Relaxed surfaces of CdGeAs2 (I-42d)

Miller indices refer to the conventional cell with roughly a = 6.0 Å, c = 11.2 Å. A slab's termination, or an adsorbate's site, needn't be the most stable one. Unless it was free, the lattice is the bulk crystal's, which may come from another functional.

A (116) slab (24 As, 12 Cd and 12 Ge atoms), relaxed in r2SCAN+rVV10 with the first 16 atoms held:
48
Lattice="8.4252 0 0 0 13.8305 0 0 0 23.4131" pbc="T T F"
Cd 0 6.132 10.613
Ge 4.213 6.132 10.613
Cd 2.106 13.047 10.613
Ge 6.319 13.047 10.613
As 1.987 1.821 10.992
As 0.119 8.736 10.992
As 6.438 1.603 11.089
As 4.093 8.518 11.089
Ge 0 2.283 12.324
Cd 4.213 2.283 12.324
Ge 2.106 9.198 12.324
Cd 6.319 9.198 12.324
As 4.332 4.887 12.703
As 6.199 11.802 12.703
As 8.306 4.669 12.8
As 2.226 11.584 12.8
As 0.221 2.904 7.258
As 1.886 9.819 7.258
As 4.066 2.538 7.486
As 6.465 9.454 7.486
Ge 5.155 0.474 7.617
Ge 5.376 7.389 7.617
Cd 7.979 0.471 7.712
Cd 2.553 7.387 7.712
Cd 6.44 3.146 8.75
Cd 4.092 10.061 8.75
Ge 2.05 2.978 8.812
Ge 0.057 9.893 8.812
As 6.198 5.764 9.276
As 4.333 12.679 9.276
As 2.212 5.397 9.383
As 8.319 12.312 9.383
Ge 6.255 5.198 14.086
Cd 2.104 5.289 14.094
Ge 4.276 12.113 14.086
Cd 0.003 12.204 14.094
As 4.388 0.697 14.52
As 0.333 1.068 14.493
As 6.144 7.613 14.52
As 1.774 7.983 14.493
Ge 2.517 1.928 15.23
Ge 8.015 8.843 15.23
Cd 6.515 2.037 15.443
Cd 4.016 8.952 15.443
As 3.059 3.995 16.267
As 5.52 4.268 16.287
As 7.473 10.91 16.267
As 5.011 11.183 16.287

A (101) slab (24 As, 12 Cd and 12 Ge atoms), relaxed in r2SCAN+rVV10 with the first 22 atoms held:
48
Lattice="7.0224 0 0 -1.9683 10.79 0 0 0 30.1707" pbc="T T F"
Cd 4.495 1.184 11.796
Cd 0 6.579 11.796
As 3.443 3.508 12.454
As -1.052 8.903 12.454
Cd 0.984 2.828 13.112
Cd 3.511 8.223 13.112
As -0.211 5.033 13.919
As 2.316 10.428 13.919
Ge 4.495 4.473 14.427
Ge 0 9.868 14.427
As 0.773 1.096 15.085
As 3.3 6.491 15.085
Ge 5.48 0.723 15.743
Ge 0.984 6.118 15.743
As 4.427 2.86 16.252
As -0.068 8.255 16.252
Cd 1.968 2.367 17.059
Cd 4.495 7.762 17.059
As 0.916 4.691 17.717
As 3.443 10.086 17.717
Cd 5.48 4.012 18.375
Cd 0.984 9.407 18.375
As 1.754 6.746 7.474
Cd -0.706 7.274 8.249
Cd 5.433 1.124 8.333
As 2.098 4.408 8.343
As 4.712 9.392 8.567
Ge -0.17 3.32 8.977
Ge 2.511 8.395 9.224
As 1.398 10.586 9.659
As 5.671 5.281 9.849
Ge 3.357 4.934 10.457
Ge -0.98 10.381 10.455
As -0.001 1.778 10.966
As 2.466 7.027 11.166
As 4.182 6.218 19.047
As 1.909 0.899 19.218
Ge 6.64 0.212 19.678
Ge 1.952 5.646 19.713
As 5.422 2.22 20.339
As 0.517 7.56 20.443
Ge 5.085 7.169 21.041
Ge 3.182 1.584 21.269
Cd 1.949 9.478 21.561
As 2.375 4.109 21.671
As 4.568 9.526 21.669
Cd -0.525 4.028 21.976
As 4.322 5.463 22.755

A (211) slab (16 As, 8 Cd and 8 Ge atoms), relaxed in r2SCAN+rVV10 with the first 13 atoms held:
32
Lattice="7.0224 0 0 -0.5587 10.9538 0 0 0 24.2786" pbc="T T F"
As 4.148 9.977 10.18
Cd 5.48 5.412 10.431
As 3.021 6.233 10.902
Cd 4.495 1.491 11.079
As 2.036 2.403 11.329
Ge 2.953 8.524 11.727
As 0.637 9.259 11.904
Ge 1.968 4.602 12.375
As 6.675 5.246 12.772
Cd 0.984 0.681 13.023
As 5.548 1.501 13.494
Cd 6.464 7.714 13.671
As 4.005 8.626 13.922
Ge 4.56 4.141 7.421
As 2.149 3.764 7.457
As 0.579 0.128 8.093
Cd 2.37 10.276 8.43
As 6.217 7.18 8.498
Cd 1.444 5.968 8.733
Ge 0.961 2.405 9.102
As 5.605 2.986 9.284
Ge 6.472 9.234 9.705
Ge 5.495 3.687 14.458
As 3.149 4.66 14.565
Ge 4.008 10.864 14.944
Cd 2.313 7.156 15.259
As 2.322 0.65 15.385
Cd 1.528 3.115 15.864
Ge 0.206 10.086 16.246
As 0.059 7.768 16.378
As 6.143 2.966 16.803
As 5.856 0.461 17.006

A (110) slab (20 As, 10 Cd and 10 Ge atoms), relaxed in r2SCAN+rVV10 with the first 16 atoms held:
40
Lattice="7.0224 0 0 -1.9683 6.7409 0 0 0 33.5756" pbc="T T F"
As 2.738 5.994 13.509
Ge 0 0 13.628
Cd 2.527 3.37 13.628
As 0.068 2.432 13.748
As -0.916 5.803 15.615
Cd 3.511 0 15.735
Ge -0.984 3.37 15.735
As 3.723 2.623 15.854
As 0.211 2.623 17.722
Cd 0 0 17.841
Ge 2.527 3.37 17.841
As 2.595 5.803 17.96
As 3.579 2.432 19.828
Ge 3.511 0 19.947
Cd -0.984 3.37 19.947
As -0.773 5.994 20.067
As -1.065 5.881 6.809
As 3.577 2.854 7.285
Cd 3.114 0.235 7.704
Ge 5.779 3.782 7.788
As 0.18 2.565 9.286
Cd -1.923 6.631 9.253
Ge 2.487 3.39 9.394
As 2.596 5.824 9.56
As 3.554 2.455 11.394
Ge 3.515 0.023 11.54
Cd 6.014 3.377 11.539
As -0.779 6.016 11.604
Ge 0.003 0.023 22.036
Cd 2.503 3.377 22.036
As 2.732 6.016 21.972
As 0.042 2.455 22.181
As -0.915 5.824 24.015
Ge 5.998 3.39 24.181
As 3.691 2.565 24.289
Cd 1.588 6.631 24.322
Ge 2.267 3.782 25.787
Cd 6.625 0.235 25.872
As 0.066 2.854 26.291
As 2.446 5.881 26.766
